Relaxed crystal structures

Ta5Cu3 (I4/mcm), relaxed in r2SCAN:
{"group": "I4/mcm", "cell": {"a": 6.467, "c": 12.07}, "sites": [["Ta", "4c", 0, 0, 0], ["Ta", "16l", 0.1614, 0.6614, 0.159], ["Cu", "4a", 0, 0, 0.25], ["Cu", "8h", 0.3724, 0.8724, 0]]}

W8CuSi15 (P4mm), relaxed in r2SCAN:
{"group": "P4mm", "cell": {"a": 6.393, "c": 7.885}, "sites": [["W", "1a", 0, 0, -0.0114], ["W", "1b", 0.5, 0.5, 0], ["W", "2c", 0.5, 0, -0.001], ["W", "4d", 0.2554, 0.2554, 0.5017], ["Cu", "1a", 0, 0, 0.3259], ["Si", "1b", 0.5, 0.5, 0.3296], ["Si", "2c", 0.5, 0, 0.3337], ["Si", "1a", 0, 0, 0.6527], ["Si", "1b", 0.5, 0.5, 0.668], ["Si", "2c", 0.5, 0, 0.6653], ["Si", "4d", 0.2417, 0.2417, 0.168], ["Si", "4d", 0.2503, 0.2503, 0.8334]]}

W5Si3 (P4/nmm), relaxed in r2SCAN:
{"group": "P4/nmm", "origin": 2, "cell": {"a": 3.188, "c": 22.814}, "sites": [["Si", "2c", 0.25, 0.25, 0.0291], ["W", "2c", 0.25, 0.25, 0.9142], ["Si", "2c", 0.25, 0.25, 0.1429], ["Si", "2c", 0.25, 0.25, 0.7976], ["W", "2c", 0.25, 0.25, 0.2573], ["W", "2c", 0.25, 0.25, 0.6719], ["W", "2c", 0.25, 0.25, 0.3968], ["W", "2c", 0.25, 0.25, 0.535]]}

W25CuSi49 (I4mm), relaxed in r2SCAN:
{"group": "I4mm", "cell": {"a": 16.033, "c": 7.831}, "sites": [["W", "2a", 0, 0, 0.995], ["W", "8d", 0.2007, 0, 0.0074], ["W", "8d", 0.4002, 0, 0.0073], ["W", "8c", 0.2001, 0.2001, 0.0075], ["W", "8c", 0.3971, 0.3971, 0.0102], ["W", "16e", 0.1994, 0.4001, 0.0074], ["Cu", "2a", 0, 0, 0.3365], ["Si", "8d", 0.1977, 0, 0.3423], ["Si", "8d", 0.3997, 0, 0.3417], ["Si", "8c", 0.2, 0.2, 0.3413], ["Si", "8c", 0.4001, 0.4001, 0.3407], ["Si", "16e", 0.2001, 0.3998, 0.342], ["Si", "2a", 0, 0, 0.6592], ["Si", "8d", 0.1996, 0, 0.673], ["Si", "8d", 0.3998, 0, 0.6729], ["Si", "8c", 0.2, 0.2, 0.6735], ["Si", "8c", 0.4041, 0.4041, 0.6758], ["Si", "16e", 0.2007, 0.4001, 0.6731]]}

W5Si3 (P4/nmm), relaxed in LDA:
{"group": "P4/nmm", "origin": 2, "cell": {"a": 3.143, "c": 22.866}, "sites": [["Si", "2c", 0.25, 0.25, 0.0304], ["W", "2c", 0.25, 0.25, 0.9152], ["W", "2c", 0.25, 0.25, 0.158], ["Si", "2c", 0.25, 0.25, 0.7883], ["Si", "2c", 0.25, 0.25, 0.2727], ["W", "2c", 0.25, 0.25, 0.6715], ["W", "2c", 0.25, 0.25, 0.3984], ["W", "2c", 0.25, 0.25, 0.5335]]}

W5Si3 (P4/nmm), relaxed in LDA:
{"group": "P4/nmm", "origin": 2, "cell": {"a": 3.141, "c": 45.773}, "sites": [["W", "2c", 0.25, 0.25, 0.0181], ["Si", "2c", 0.25, 0.25, 0.9546], ["Si", "2c", 0.25, 0.25, 0.0758], ["W", "2c", 0.25, 0.25, 0.897], ["W", "2c", 0.25, 0.25, 0.1394], ["Si", "2c", 0.25, 0.25, 0.8334], ["Si", "2c", 0.25, 0.25, 0.197], ["W", "2c", 0.25, 0.25, 0.7758], ["W", "2c", 0.25, 0.25, 0.2607], ["Si", "2c", 0.25, 0.25, 0.7123], ["Si", "2c", 0.25, 0.25, 0.318], ["W", "2c", 0.25, 0.25, 0.6541], ["W", "2c", 0.25, 0.25, 0.3809], ["W", "2c", 0.25, 0.25, 0.5852], ["W", "2c", 0.25, 0.25, 0.4484], ["W", "2c", 0.25, 0.25, 0.517]]}

W5Si3 (P4/nmm), relaxed in r2SCAN:
{"group": "P4/nmm", "origin": 2, "cell": {"a": 3.171, "c": 46.066}, "sites": [["W", "2c", 0.25, 0.25, 0.0182], ["Si", "2c", 0.25, 0.25, 0.9546], ["Si", "2c", 0.25, 0.25, 0.0756], ["W", "2c", 0.25, 0.25, 0.8972], ["W", "2c", 0.25, 0.25, 0.1392], ["Si", "2c", 0.25, 0.25, 0.8336], ["Si", "2c", 0.25, 0.25, 0.1965], ["W", "2c", 0.25, 0.25, 0.7763], ["W", "2c", 0.25, 0.25, 0.2603], ["Si", "2c", 0.25, 0.25, 0.7127], ["Si", "2c", 0.25, 0.25, 0.3174], ["W", "2c", 0.25, 0.25, 0.6548], ["W", "2c", 0.25, 0.25, 0.3802], ["W", "2c", 0.25, 0.25, 0.5857], ["W", "2c", 0.25, 0.25, 0.4482], ["W", "2c", 0.25, 0.25, 0.5171]]}
